Relaxed crystal structures

Ga2Al4O8(O2) (Pnnm), relaxed in r2SCAN:
{"group": "Pnnm", "cell": {"a": 7.838, "b": 8.345, "c": 5.875}, "sites": [["Ga", "4g", 0.1984, 0.2794, 0], ["Al", "4e", 0, 0, 0.2493], ["Al", "4g", 0.2073, 0.7004, 0], ["O", "4g", 0.006, 0.5869, 0], ["O", "4g", 0.1019, 0.8844, 0], ["O", "4g", 0.3821, 0.4057, 0], ["O", "8h", 0.1757, 0.1609, 0.2556]]}
